Relaxed structures from a DFT study of S on Se's site in free-standing monolayer InSe

They can include metastable forms and reference structures, such as a clean host or a free molecule. Learned potentials proposed many of the starting structures, and made any amorphous part.

A slab (In72SSe71, charge +2), relaxed in rev-vdW-DF2:
144
Lattice="24.2958 0 0 -12.1479 21.0408 0 0 0 21" pbc="T T F"
Se 0.147 2.254 7.507
Se 4.23 2.294 7.584
Se -9.995 19.738 7.584
Se 2.041 5.969 7.701
Se 10.024 19.796 7.699
Se 8.18 2.333 7.813
Se 6.111 5.863 7.815
Se -8.053 16.297 7.811
Se 12.151 16.323 7.813
Se -5.987 19.822 7.754
Se 12.207 2.337 7.904
Se 10.16 5.846 7.875
Se 14.209 5.838 7.95
Se 12.167 9.34 7.901
Se 16.221 9.323 7.949
Se -0.006 9.359 7.906
Se 4.061 9.384 7.863
Se 8.112 9.359 7.869
Se -6.044 12.807 7.903
Se -2.013 12.825 7.917
Se 10.124 12.842 7.868
Se 14.19 12.825 7.874
Se 2.027 12.861 7.887
Se 6.075 12.858 7.877
Se -4.007 16.325 7.853
Se 8.076 16.338 7.861
Se 0.021 16.353 7.887
Se 4.048 16.361 7.886
Se -1.969 19.856 7.853
Se 2.059 19.879 7.916
Se 6.064 19.874 7.905
Se 16.277 2.35 7.992
Se 18.255 5.826 8.013
Se -4.02 9.276 7.992
Se 20.331 2.345 8.167
Se -1.989 5.768 8.167
In 2.198 3.521 8.688
In 12.222 20.884 8.687
In -8.044 21.009 8.928
In -1.695 3.317 9.014
In -10.083 17.478 9.049
In 6.142 3.5 9.051
In 4.092 7.032 9.092
In 8.13 7.021 9.146
In 12.157 13.996 9.144
In -6.043 17.505 9.096
In 10.129 17.488 9.09
In -4.008 21.028 9.097
In 10.163 3.51 9.163
In 14.192 3.505 9.237
In 12.157 7.015 9.204
In 0.111 7.057 9.194
In -6.063 10.504 9.237
In -2.011 10.52 9.243
In 2.043 10.538 9.175
In 6.096 10.527 9.169
In 10.134 10.514 9.176
In 14.176 10.512 9.203
In -4.036 14.015 9.189
In 0.009 14.025 9.192
In 4.057 14.023 9.178
In 8.104 14.004 9.168
In 16.215 13.991 9.161
In -2.008 17.524 9.16
In 2.031 17.527 9.191
In 6.068 17.509 9.174
In 8.117 20.923 9.193
In 0.017 21.036 9.189
In 4.056 21.029 9.241
In 16.193 7.016 9.27
In 18.212 3.542 9.355
In 20.212 7.004 9.355
S -0.6 2.685 11.365
In 2.175 3.681 11.483
In 12.072 20.824 11.482
In 4.025 0.014 11.735
In 8.079 0.001 11.903
In 6.037 3.504 11.866
In 4.065 7.022 11.912
In 10.124 17.516 11.91
In -10.139 17.568 11.865
In -6.085 17.55 11.902
In 10.085 3.512 11.971
In 14.109 3.512 12.046
In 8.098 7.018 11.955
In 12.12 7.024 12.013
In 0.073 7.082 11.992
In 2.033 10.544 11.986
In 6.082 10.521 11.978
In 10.117 10.524 11.986
In 14.15 10.54 12.013
In -2.028 10.55 12.049
In 18.186 10.573 12.046
In -0.002 14.039 12
In 4.051 14.026 11.987
In 8.102 14.02 11.977
In 12.144 14.025 11.953
In -4.061 14.051 11.997
In 16.174 14.058 11.97
In -2.037 17.541 11.968
In 2.013 17.53 11.999
In 6.057 17.515 11.984
In 8.076 20.943 11.99
In -0.026 21.039 11.997
In 4.022 21.029 12.048
In 16.141 7.046 12.084
In 18.066 3.576 12.15
In 20.109 7.113 12.151
In 21.991 3.669 12.845
Se 3.872 2.348 13.027
Se -10.221 20.02 13.026
Se -6.163 19.923 13.134
Se 8.014 2.335 13.203
Se 2.02 5.713 13.164
Se 6.047 5.813 13.197
Se 4.041 9.318 13.249
Se -8.138 16.44 13.202
Se 8.124 16.389 13.247
Se 12.162 16.404 13.196
Se 10.235 19.941 13.162
Se 12.08 2.331 13.3
Se 10.088 5.838 13.277
Se 14.126 5.848 13.341
Se 8.09 9.34 13.269
Se 0.019 9.367 13.324
Se 12.13 9.362 13.299
Se 16.171 9.39 13.341
Se -6.102 12.92 13.3
Se -2.033 12.891 13.308
Se 2.027 12.863 13.289
Se 6.077 12.857 13.275
Se 10.129 12.872 13.268
Se 14.16 12.893 13.276
Se -4.086 16.406 13.251
Se -0.02 16.377 13.283
Se 4.047 16.361 13.288
Se 6.07 19.848 13.322
Se -2.079 19.883 13.251
Se 1.993 19.863 13.308
Se 16.11 2.313 13.387
Se -4.072 9.439 13.387
Se 20.033 2.198 13.491
Se 18.158 5.881 13.466
Se -2.011 6.099 13.493

A slab (In72SSe71, charge +1, net moment 1 μB), relaxed in rev-vdW-DF2:
144
Lattice="24.2958 0 0 -12.1479 21.0408 0 0 0 21" pbc="T T F"
Se 0.011 2.331 7.807
Se 4.066 2.332 7.791
Se 8.102 2.339 7.809
Se 12.151 2.34 7.813
Se 16.191 2.335 7.807
Se 20.235 2.33 7.83
Se 6.077 5.841 7.805
Se 10.126 5.841 7.822
Se 14.176 5.841 7.81
Se 18.216 5.848 7.819
Se -2.024 5.859 7.83
Se 2.037 5.853 7.803
Se 8.098 9.348 7.834
Se 12.155 9.348 7.835
Se -4.05 9.359 7.807
Se 0.004 9.363 7.799
Se 4.05 9.35 7.807
Se 16.202 9.35 7.81
Se -6.074 12.855 7.813
Se -2.023 12.856 7.811
Se 2.029 12.857 7.809
Se 6.075 12.858 7.823
Se 10.126 12.861 7.834
Se 14.178 12.858 7.822
Se -8.098 16.362 7.809
Se -4.05 16.361 7.827
Se 0.006 16.362 7.829
Se 4.053 16.362 7.809
Se 8.1 16.365 7.807
Se 12.152 16.364 7.805
Se -10.11 19.86 7.791
Se -6.068 19.868 7.802
Se -2.021 19.874 7.827
Se 2.027 19.871 7.811
Se 6.066 19.863 7.799
Se 10.122 19.857 7.803
In 8.093 0.004 9.098
In 12.157 0.005 9.102
In -2.019 3.504 9.065
In 2.049 3.508 9.068
In 6.079 3.506 9.099
In 10.125 3.5 9.105
In 14.172 3.507 9.105
In 18.202 3.509 9.098
In 0.019 7.033 9.086
In 4.062 7.017 9.099
In 8.097 7 9.104
In 12.154 7.001 9.107
In 16.188 7.019 9.106
In 20.234 7.03 9.098
In -6.075 10.521 9.105
In -2.022 10.52 9.099
In 2.029 10.521 9.099
In 6.065 10.519 9.104
In 10.127 10.519 9.106
In 14.186 10.521 9.107
In -8.092 14.029 9.105
In -4.049 14.016 9.102
In 0.004 14.016 9.1
In 4.046 14.029 9.102
In 8.095 14.035 9.104
In 12.159 14.035 9.104
In -10.12 17.53 9.099
In -6.08 17.536 9.098
In -2.023 17.533 9.099
In 2.036 17.536 9.1
In 6.075 17.529 9.099
In 10.127 17.521 9.099
In -12.137 21.019 9.068
In -8.093 21.037 9.086
In 4.051 21.039 9.099
In 8.091 21.015 9.086
In 0.011 0.009 11.876
In 8.091 0.005 11.906
In 12.157 0.005 11.91
In 16.201 -0.002 11.905
In -1.99 3.487 11.879
In 2.022 3.492 11.876
In 6.064 3.504 11.906
In 10.121 3.5 11.913
In 14.176 3.507 11.912
In 18.217 3.508 11.907
In -4.053 7.018 11.907
In 0.019 7.03 11.895
In 4.054 7.005 11.906
In 8.094 6.999 11.913
In 12.154 7.001 11.916
In 16.191 7.017 11.912
In -6.072 10.517 11.912
In -2.021 10.518 11.905
In 2.028 10.519 11.905
In 6.063 10.516 11.914
In 10.126 10.519 11.917
In 14.187 10.521 11.916
In -8.094 14.033 11.913
In -4.049 14.016 11.91
In 0.004 14.015 11.909
In 4.047 14.029 11.91
In 8.097 14.039 11.914
In 12.159 14.038 11.913
In -10.126 17.543 11.906
In -6.082 17.538 11.906
In -2.024 17.533 11.91
In 2.037 17.536 11.909
In 6.077 17.531 11.906
In 10.133 17.535 11.906
In -8.095 21.038 11.893
In 8.094 21.016 11.895
S 0.011 2.331 12.952
Se 20.272 2.33 13.148
Se -2.005 5.826 13.148
Se 4.029 2.332 13.186
Se 8.088 2.338 13.198
Se 12.151 2.338 13.201
Se 16.204 2.333 13.2
Se 2.018 5.82 13.176
Se 6.069 5.836 13.204
Se 10.124 5.839 13.198
Se 14.179 5.84 13.209
Se 18.224 5.843 13.191
Se -4.042 9.347 13.2
Se 4.042 9.339 13.201
Se 8.095 9.346 13.185
Se 12.155 9.348 13.188
Se 16.204 9.349 13.209
Se 0.004 9.351 13.198
Se -6.073 12.855 13.201
Se -2.022 12.853 13.197
Se 2.028 12.853 13.2
Se 6.074 12.858 13.192
Se 10.127 12.864 13.185
Se 14.177 12.861 13.198
Se -8.103 16.374 13.198
Se -4.053 16.363 13.182
Se 0.006 16.362 13.181
Se 4.056 16.365 13.2
Se 8.106 16.377 13.201
Se 12.153 16.373 13.204
Se -10.128 19.893 13.186
Se -6.078 19.874 13.195
Se -2.025 19.876 13.182
Se 2.031 19.873 13.197
Se 6.076 19.869 13.198
Se 10.141 19.89 13.176

A slab (In72SSe71), relaxed in rev-vdW-DF2:
144
Lattice="24.2958 0 0 -12.1479 21.0408 0 0 0 21" pbc="T T F"
Se 0.001 2.337 7.782
Se 4.053 2.336 7.812
Se 8.098 2.339 7.829
Se 12.148 2.339 7.831
Se 16.197 2.339 7.828
Se 20.244 2.337 7.808
Se -2.025 5.848 7.811
Se 2.026 5.848 7.811
Se 6.075 5.845 7.827
Se 10.123 5.845 7.832
Se 14.172 5.845 7.831
Se 18.221 5.845 7.826
Se -4.05 9.351 7.827
Se 0 9.355 7.819
Se 4.05 9.351 7.828
Se 8.099 9.351 7.832
Se 12.148 9.351 7.834
Se 16.197 9.352 7.832
Se -6.075 12.858 7.831
Se -2.025 12.859 7.826
Se 2.025 12.859 7.826
Se 6.075 12.857 7.831
Se 10.124 12.858 7.832
Se 14.172 12.858 7.832
Se -8.1 16.364 7.829
Se -4.049 16.364 7.827
Se 0 16.365 7.827
Se 4.049 16.364 7.826
Se 8.1 16.364 7.828
Se 12.148 16.364 7.827
Se -10.12 19.869 7.812
Se -6.072 19.87 7.821
Se -2.024 19.872 7.826
Se 2.024 19.872 7.826
Se 6.071 19.87 7.819
Se 10.121 19.869 7.811
In 0 0.008 9.087
In 4.049 0 9.105
In 8.098 -0.001 9.114
In 12.148 0 9.117
In 16.198 -0.001 9.113
In 20.247 0 9.101
In -2.018 3.502 9.085
In 2.018 3.503 9.087
In 6.069 3.505 9.114
In 10.122 3.507 9.12
In 14.174 3.507 9.12
In 18.227 3.505 9.111
In -4.046 7.011 9.113
In 0 7.013 9.103
In 4.046 7.01 9.114
In 8.097 7.013 9.12
In 12.148 7.013 9.122
In 16.198 7.013 9.119
In -6.073 10.519 9.12
In -2.024 10.52 9.113
In 2.024 10.52 9.113
In 6.073 10.52 9.121
In 10.123 10.52 9.123
In 14.173 10.52 9.123
In -8.099 14.028 9.121
In -4.049 14.027 9.117
In 0 14.027 9.116
In 4.049 14.027 9.117
In 8.099 14.028 9.121
In 12.148 14.029 9.12
In -10.124 17.538 9.114
In -6.074 17.535 9.114
In -2.025 17.534 9.116
In 2.025 17.534 9.116
In 6.074 17.535 9.114
In 10.124 17.538 9.114
In 0 0.04 11.893
In 4.047 0.002 11.912
In 8.096 0 11.921
In 12.148 0 11.923
In 16.2 0 11.92
In 20.249 0.002 11.907
In -1.991 3.487 11.892
In 1.99 3.487 11.893
In 6.056 3.504 11.921
In 10.118 3.506 11.927
In 14.177 3.506 11.927
In 18.24 3.504 11.919
In -4.038 6.999 11.92
In 0 7.01 11.909
In 4.038 6.999 11.921
In 8.095 7.011 11.927
In 12.148 7.012 11.929
In 16.201 7.011 11.926
In -6.071 10.517 11.927
In -2.023 10.518 11.919
In 2.023 10.518 11.92
In 6.071 10.517 11.927
In 10.122 10.521 11.929
In 14.173 10.521 11.929
In -8.1 14.032 11.927
In -4.049 14.027 11.923
In 0 14.026 11.922
In 4.049 14.027 11.924
In 8.1 14.032 11.927
In 12.148 14.032 11.927
In -6.075 17.537 11.921
In -2.026 17.535 11.923
In 2.026 17.535 11.923
In 6.075 17.537 11.92
In -10.13 17.551 11.921
In 10.13 17.551 11.921
S -0.001 2.338 13.019
Se 4.017 2.338 13.199
Se 8.086 2.338 13.209
Se 12.148 2.338 13.213
Se 16.211 2.338 13.207
Se 20.278 2.337 13.197
Se -2.009 5.817 13.197
Se 2.008 5.817 13.198
Se 6.067 5.841 13.212
Se 10.121 5.844 13.216
Se 14.175 5.844 13.216
Se 18.229 5.84 13.21
Se -4.043 9.34 13.208
Se 0 9.344 13.207
Se 4.043 9.34 13.209
Se 8.096 9.35 13.217
Se 16.199 9.349 13.216
Se 12.148 9.351 13.218
Se -6.074 12.858 13.213
Se -2.025 12.855 13.211
Se 2.024 12.855 13.211
Se 6.074 12.858 13.213
Se 10.124 12.861 13.217
Se 14.172 12.861 13.217
Se -8.105 16.376 13.209
Se -4.051 16.366 13.211
Se 0 16.365 13.211
Se 4.052 16.367 13.211
Se 8.105 16.376 13.209
Se 12.148 16.373 13.212
Se -10.139 19.9 13.199
Se -6.08 19.875 13.209
Se -2.027 19.873 13.211
Se 2.027 19.873 13.211
Se 6.081 19.876 13.207
Se 10.138 19.9 13.197
